Relaxed point defects in Ge8Mg16Sn8AsN31 (P1)

Each is one defect in a periodic cell, named by the atoms that it adds and removes. Nearby atoms may have rearranged, and its site needn't be the most stable one. Unless it was free, the lattice is the bulk crystal's, which may come from another functional.

One N vacancy (AsGe8Mg16N30Sn8, charge +3), loosely relaxed in r2SCAN:
63
Lattice="-5.7533 -5.3661 -6.7757 -5.7547 5.3614 6.7809 -5.7488 5.3707 -6.7815" pbc="T T T"
N -12.378 2.141 -10.194
N -10.545 -0.7 -10.127
Ge -10.812 2.933 -9.787
N -9.664 2.164 -8.617
Mg -7.691 -2.636 -8.474
Sn -9.639 0.06 -8.488
Mg -7.634 2.754 -8.494
N -7.698 -0.552 -8.366
Mg -13.475 2.699 -8.438
N -10.702 -0.522 -6.825
Ge -6.86 0.095 -6.824
N -12.506 1.965 -6.786
N -6.845 1.966 -6.767
N -10.669 4.781 -6.789
N -16.499 4.855 -6.801
Ge -12.453 5.332 -6.811
N -6.806 -3.399 -6.742
Mg -10.561 2.708 -6.699
N -7.632 -0.508 -5.203
N -13.324 4.811 -5.201
N -7.624 4.832 -5.192
Sn -7.697 -2.573 -5.096
Mg -9.682 0.032 -5.078
Mg -4.501 0.321 -5.061
Sn -7.674 2.758 -5.069
Mg -15.391 4.773 -5.128
Mg -9.638 5.412 -5.075
Sn -13.375 2.656 -5.048
N -9.633 2.117 -4.941
N -6.582 2.135 -3.412
N -12.294 2.179 -3.351
Ge -10.483 2.749 -3.397
N -10.443 4.61 -3.361
Mg -6.704 5.407 -3.44
N -10.458 -0.756 -3.325
N -4.907 -0.662 -3.275
Mg -6.862 0.081 -3.324
Ge -4.832 2.787 -3.333
Mg -12.385 5.257 -3.327
N -12.22 7.34 -3.277
N -9.644 2.124 -1.82
N -3.93 2.153 -1.819
N -9.675 7.488 -1.791
Mg -7.64 2.74 -1.702
N -7.638 4.842 -1.676
Sn -9.628 5.422 -1.673
Sn -9.605 0.053 -1.636
Sn -3.853 0.096 -1.64
N -7.66 -0.603 -1.538
N -1.898 -0.53 -1.499
Mg -10.76 2.834 -0.269
Ge -6.709 5.454 -0.179
N -6.729 1.844 -0.05
N -10.828 4.859 -0.057
Mg -10.691 8.103 -0.091
Mg -4.818 2.743 -0.01
Ge -1.026 0.083 0.054
As -7.963 4.772 1.72
N -3.905 2.158 1.817
Sn -7.378 2.39 1.759
N -9.708 7.732 1.789
Ge -4.726 2.731 3.419
Mg -6.545 5.479 3.688

One N vacancy (AsGe8Mg16N30Sn8, charge +2, atomic moments summing to 0.6 μB), loosely relaxed in r2SCAN:
63
Lattice="-5.7533 -5.3661 -6.7757 -5.7547 5.3614 6.7809 -5.7488 5.3707 -6.7815" pbc="T T T"
N -12.34 2.152 -10.205
N -10.525 -0.692 -10.125
Ge -10.701 2.887 -9.892
N -9.652 2.166 -8.584
Mg -7.682 -2.631 -8.465
Sn -9.61 0.064 -8.483
Mg -13.449 2.712 -8.465
Mg -7.617 2.747 -8.499
N -7.666 -0.55 -8.366
N -10.68 -0.522 -6.836
Ge -6.834 0.091 -6.816
N -12.497 1.982 -6.803
N -6.827 1.965 -6.762
N -10.663 4.811 -6.79
N -16.483 4.858 -6.804
N -6.79 -3.396 -6.74
Mg -10.566 2.734 -6.717
N -7.628 -0.508 -5.204
N -13.299 4.767 -5.206
N -7.61 4.83 -5.19
Sn -7.693 -2.576 -5.092
Mg -9.681 0.035 -5.084
Mg -4.406 0.31 -5.067
Sn -13.371 2.639 -5.057
Sn -7.664 2.752 -5.063
Mg -15.366 4.843 -5.122
Mg -9.629 5.419 -5.077
N -9.632 2.129 -4.946
N -6.574 2.138 -3.4
Ge -10.485 2.757 -3.391
N -10.432 4.618 -3.36
Mg -6.685 5.418 -3.44
N -10.453 -0.755 -3.331
N -4.867 -0.674 -3.296
Mg -6.818 0.068 -3.332
N -12.291 2.182 -3.347
Ge -4.82 2.795 -3.333
Mg -12.373 5.283 -3.345
N -12.27 7.365 -3.329
N -9.641 2.126 -1.82
N -3.937 2.159 -1.805
N -9.678 7.5 -1.812
Mg -7.631 2.735 -1.677
N -7.624 4.848 -1.684
Sn -9.614 5.433 -1.67
Sn -9.587 0.05 -1.649
Sn -3.849 0.094 -1.649
N -7.641 -0.591 -1.546
N -1.891 -0.529 -1.493
Mg -10.708 2.807 -0.206
Ge -6.685 5.466 -0.184
Mg -10.671 8.11 -0.087
Ge -6.705 -0.01 -0.018
N -6.784 1.86 0.012
Mg -4.885 2.731 0.034
N -10.803 4.85 -0.047
Ge -1.012 0.085 0.055
As -7.867 4.809 1.712
N -3.897 2.156 1.817
Sn -7.714 2.314 1.784
N -9.707 7.738 1.791
Ge -4.782 2.725 3.392
Mg -6.532 5.483 3.698
